Relaxed structures: Fm-3m MgS(100) on F-43m ZnSe(100)

5 cells of MgS(100) on 4 of ZnSe(100), with [031] along [01-1]; the film is strained by −2.5% and −2.5% in the plane and +1.8% along its normal. The learned potential PET-MAD placed the film on the substrate, for up to three pairs of terminations. DFT then relaxed up to 6 Å on each side of the interface, with the rest of the substrate held and the rest of the film rigid, and the same atoms of each slab alone.

The interface (35 Mg, 35 S, 28 Se and 28 Zn atoms), relaxed in r2SCAN+rVV10:
126
Lattice="0 7.9828 0 -7.9828 0 0 0 0 50.4" pbc="T T F"
Zn -5.993 2.002 7.078
Zn -2.001 5.994 7.078
Se -3.754 1.996 7.197
Se -0.246 1.997 7.202
Se -7.745 5.988 7.197
Se -4.238 5.988 7.202
Zn -3.996 0.002 8.665
Zn -0.004 0 8.664
Zn -3.995 3.991 8.664
Zn -0.005 3.993 8.665
Se -5.991 0.011 10.093
Se -5.992 3.98 10.092
Se -2 4.002 10.093
Se -2.001 7.972 10.092
Zn -5.987 1.996 11.505
Zn -1.996 1.996 11.505
Zn -5.987 5.987 11.505
Zn -1.996 5.987 11.505
Se -3.991 1.996 12.916
Se 0 1.996 12.916
Se -3.991 5.987 12.916
Se 0 5.987 12.916
Zn -3.991 0 14.327
Zn 0 0 14.327
Zn -3.991 3.991 14.327
Zn 0 3.991 14.327
Se -5.987 0 15.738
Se -1.996 0 15.738
Se -5.987 3.991 15.738
Se -1.996 3.991 15.738
Zn -5.987 1.996 17.149
Zn -1.996 1.996 17.149
Zn -5.987 5.987 17.149
Zn -1.996 5.987 17.149
Se -3.991 1.996 18.561
Se 0 1.996 18.561
Se -3.991 5.987 18.561
Se 0 5.987 18.561
Zn -3.97 0.002 19.964
Zn -0.024 0.009 19.978
Zn -3.968 3.982 19.979
Zn -0.025 3.988 19.965
Se -5.978 0.016 21.336
Se -5.999 3.966 21.335
Se -2.008 0.019 21.411
Se -1.987 3.976 21.414
Zn -5.976 5.98 22.707
Zn -5.995 1.991 22.766
Zn -1.988 5.992 22.823
Zn -2.018 1.997 22.871
Se -4.028 5.899 24.183
Se -7.921 6.069 24.184
Se -7.961 1.683 24.263
Se -4.053 2.3 24.277
Zn -4.446 0.077 24.905
Zn -7.562 3.899 24.91
Mg -7.715 1.129 27.057
Mg -4.371 2.798 27.117
S -5.237 0.328 27.167
S -6.848 3.606 27.19
S -2.048 1.963 27.461
S -3.648 5.164 27.557
Mg -6.046 5.961 27.582
S -0.463 6.751 27.55
Mg -1.302 4.383 27.677
Mg -2.808 7.529 27.678
S -7.62 1.19 30.064
Mg -2.05 1.964 30.055
S -4.47 2.739 30.052
Mg -3.657 5.117 30.102
S -6.046 5.958 30.12
Mg -0.453 6.799 30.1
Mg -5.273 0.391 30.18
Mg -6.821 3.539 30.173
S -1.22 4.357 30.165
S -2.89 7.559 30.166
S -5.248 0.369 32.758
Mg -7.643 1.168 32.758
S -2.055 1.966 32.758
Mg -4.449 2.764 32.758
S -6.844 3.562 32.758
Mg -1.256 4.361 32.758
S -3.651 5.159 32.758
Mg -6.046 5.957 32.758
S -0.458 6.756 32.758
Mg -2.853 7.554 32.758
Mg -5.248 0.369 35.394
S -7.643 1.168 35.394
Mg -2.055 1.966 35.394
S -4.449 2.764 35.394
Mg -6.844 3.562 35.394
S -1.256 4.361 35.394
Mg -3.651 5.159 35.394
S -6.046 5.957 35.394
Mg -0.458 6.756 35.394
S -2.853 7.554 35.394
S -5.248 0.369 38.03
Mg -7.643 1.168 38.03
S -2.055 1.966 38.03
Mg -4.449 2.764 38.03
S -6.844 3.562 38.03
Mg -1.256 4.361 38.03
S -3.651 5.159 38.03
Mg -6.046 5.957 38.03
S -0.458 6.756 38.03
Mg -2.853 7.554 38.03
S -7.643 1.165 40.632
S -4.45 2.761 40.632
S -1.257 4.358 40.632
S -6.046 5.954 40.632
S -2.853 7.551 40.632
Mg -5.248 0.367 40.722
Mg -2.055 1.963 40.722
Mg -6.845 3.56 40.722
Mg -3.652 5.157 40.722
Mg -0.459 6.753 40.722
Mg -7.644 1.164 43.169
Mg -4.451 2.761 43.169
Mg -1.258 4.357 43.169
Mg -6.048 5.954 43.169
Mg -2.854 7.551 43.169
S -5.248 0.365 43.367
S -2.055 1.961 43.367
S -6.845 3.558 43.367
S -3.651 5.154 43.367
S -0.458 6.751 43.367

The strained slab of Fm-3m MgS(100) alone (35 Mg and 35 S atoms), relaxed in r2SCAN+rVV10:
70
Lattice="0 7.9828 0 -7.9828 0 0 0 0 30.24" pbc="T T F"
S -5.252 0.366 7.137
S -2.059 1.963 7.137
S -6.849 3.559 7.137
S -3.656 5.156 7.137
S -0.463 6.753 7.137
Mg -7.647 1.165 7.336
Mg -4.454 2.761 7.336
Mg -1.261 4.358 7.336
Mg -6.051 5.954 7.336
Mg -2.858 7.551 7.336
Mg -5.252 0.367 9.799
Mg -2.059 1.963 9.799
Mg -6.849 3.56 9.799
Mg -3.656 5.157 9.799
Mg -0.463 6.753 9.799
S -7.647 1.165 9.867
S -4.454 2.762 9.867
S -1.261 4.358 9.867
S -6.051 5.955 9.867
S -2.857 7.551 9.867
S -5.252 0.368 12.484
Mg -7.647 1.167 12.484
S -2.059 1.965 12.484
Mg -4.454 2.763 12.484
S -6.848 3.561 12.484
Mg -1.26 4.36 12.484
S -3.655 5.158 12.484
Mg -6.05 5.956 12.484
S -0.462 6.755 12.484
Mg -2.857 7.553 12.484
Mg -5.252 0.368 15.12
S -7.647 1.167 15.12
Mg -2.059 1.965 15.12
S -4.454 2.763 15.12
Mg -6.848 3.561 15.12
S -1.26 4.36 15.12
Mg -3.655 5.158 15.12
S -6.05 5.956 15.12
Mg -0.462 6.755 15.12
S -2.857 7.553 15.12
S -5.252 0.368 17.756
Mg -7.647 1.167 17.756
S -2.059 1.965 17.756
Mg -4.454 2.763 17.756
S -6.848 3.561 17.756
Mg -1.26 4.36 17.756
S -3.655 5.158 17.756
Mg -6.05 5.956 17.756
S -0.462 6.755 17.756
Mg -2.857 7.553 17.756
Mg -5.253 0.366 20.447
S -7.647 1.163 20.358
Mg -2.059 1.962 20.447
S -4.454 2.76 20.358
Mg -6.849 3.559 20.447
S -1.261 4.357 20.358
Mg -3.656 5.156 20.447
S -6.05 5.953 20.358
Mg -0.463 6.752 20.447
S -2.857 7.55 20.358
Mg -7.648 1.163 22.894
Mg -4.455 2.76 22.894
Mg -1.262 4.356 22.894
Mg -6.052 5.953 22.894
Mg -2.858 7.55 22.894
S -5.252 0.364 23.092
S -2.059 1.96 23.092
S -6.849 3.557 23.092
S -3.655 5.153 23.092
S -0.462 6.75 23.092

The interface (35 Mg, 35 S, 28 Se and 28 Zn atoms), relaxed in r2SCAN+rVV10:
126
Lattice="0 7.9828 0 -7.9828 0 0 0 0 53.76" pbc="T T F"
Se -0.01 1.993 7.275
Se -4.001 5.985 7.275
Zn -0.003 0.492 9.001
Zn -0.001 3.499 8.998
Zn -3.995 4.484 9.001
Zn -3.992 7.491 8.998
Se -5.989 0.002 10.319
Se -2.001 0.002 10.321
Se -5.992 3.994 10.321
Se -1.997 3.993 10.319
Zn -5.965 1.998 11.748
Zn -2.016 1.999 11.75
Zn -6.007 5.99 11.75
Zn -1.974 5.989 11.748
Se -3.991 1.996 13.155
Se 0 1.996 13.155
Se -3.991 5.987 13.155
Se 0 5.987 13.155
Zn -3.991 0 14.566
Zn 0 0 14.566
Zn -3.991 3.991 14.566
Zn 0 3.991 14.566
Se -5.987 0 15.977
Se -1.996 0 15.977
Se -5.987 3.991 15.977
Se -1.996 3.991 15.977
Zn -5.987 1.996 17.389
Zn -1.996 1.996 17.389
Zn -5.987 5.987 17.389
Zn -1.996 5.987 17.389
Se -3.991 1.996 18.8
Se 0 1.996 18.8
Se -3.991 5.987 18.8
Se 0 5.987 18.8
Zn -3.991 0 20.211
Zn 0 0 20.211
Zn -3.991 3.991 20.211
Zn 0 3.991 20.211
Se -5.989 0.01 21.637
Se -1.994 0.004 21.61
Se -5.988 3.994 21.603
Se -1.993 4.002 21.623
Zn -5.993 2.036 23.034
Zn -1.989 1.985 23.012
Zn -5.992 5.962 23.022
Zn -1.989 6.016 23.031
Se -3.981 2.004 24.439
Se -3.992 5.968 24.434
Se -0.011 2.012 24.462
Se -7.98 5.975 24.456
Zn -7.446 7.981 25.737
Zn -4.495 7.971 25.719
Zn -3.51 3.971 25.788
Zn -0.516 3.982 25.808
Se -5.958 0.009 27.48
Se -2.028 4.183 27.526
S -2.929 0.948 30.525
S -7.705 2.555 30.547
S -4.527 4.163 30.531
S -1.311 5.767 30.614
Mg -5.317 1.757 30.742
Mg -2.124 3.353 30.667
S -6.12 7.34 30.703
Mg -0.53 0.172 30.792
Mg -6.914 4.949 30.792
Mg -3.718 6.545 30.777
Mg -2.928 0.966 33.222
Mg -7.715 2.558 33.226
Mg -4.511 4.155 33.225
Mg -1.322 5.747 33.239
S -0.538 0.172 33.317
S -5.314 1.77 33.294
S -2.126 3.352 33.264
S -6.909 4.942 33.318
S -3.714 6.548 33.31
Mg -6.116 7.35 33.274
Mg -0.527 0.164 35.92
S -2.922 0.962 35.92
Mg -5.317 1.76 35.92
S -7.712 2.559 35.92
Mg -2.123 3.357 35.92
S -4.518 4.155 35.92
Mg -6.913 4.954 35.92
S -1.325 5.752 35.92
Mg -3.72 6.55 35.92
S -6.115 7.348 35.92
S -0.527 0.164 38.556
Mg -2.922 0.962 38.556
S -5.317 1.76 38.556
Mg -7.712 2.559 38.556
S -2.123 3.357 38.556
Mg -4.518 4.155 38.556
S -6.913 4.954 38.556
Mg -1.325 5.752 38.556
S -3.72 6.55 38.556
Mg -6.115 7.348 38.556
Mg -0.527 0.164 41.192
S -2.922 0.962 41.192
Mg -5.317 1.76 41.192
S -7.712 2.559 41.192
Mg -2.123 3.357 41.192
S -4.518 4.155 41.192
Mg -6.913 4.954 41.192
S -1.325 5.752 41.192
Mg -3.72 6.55 41.192
S -6.115 7.348 41.192
S -0.527 0.161 43.794
S -5.317 1.757 43.794
S -2.124 3.354 43.794
S -6.914 4.95 43.794
S -3.72 6.547 43.794
Mg -2.923 0.96 43.883
Mg -7.712 2.556 43.883
Mg -4.519 4.153 43.883
Mg -1.326 5.749 43.883
Mg -6.116 7.346 43.883
Mg -0.528 0.161 46.331
Mg -5.318 1.757 46.331
Mg -2.125 3.354 46.331
Mg -6.915 4.95 46.331
Mg -3.722 6.547 46.331
S -2.922 0.958 46.528
S -7.712 2.554 46.528
S -4.519 4.151 46.528
S -1.325 5.747 46.528
S -6.115 7.344 46.528
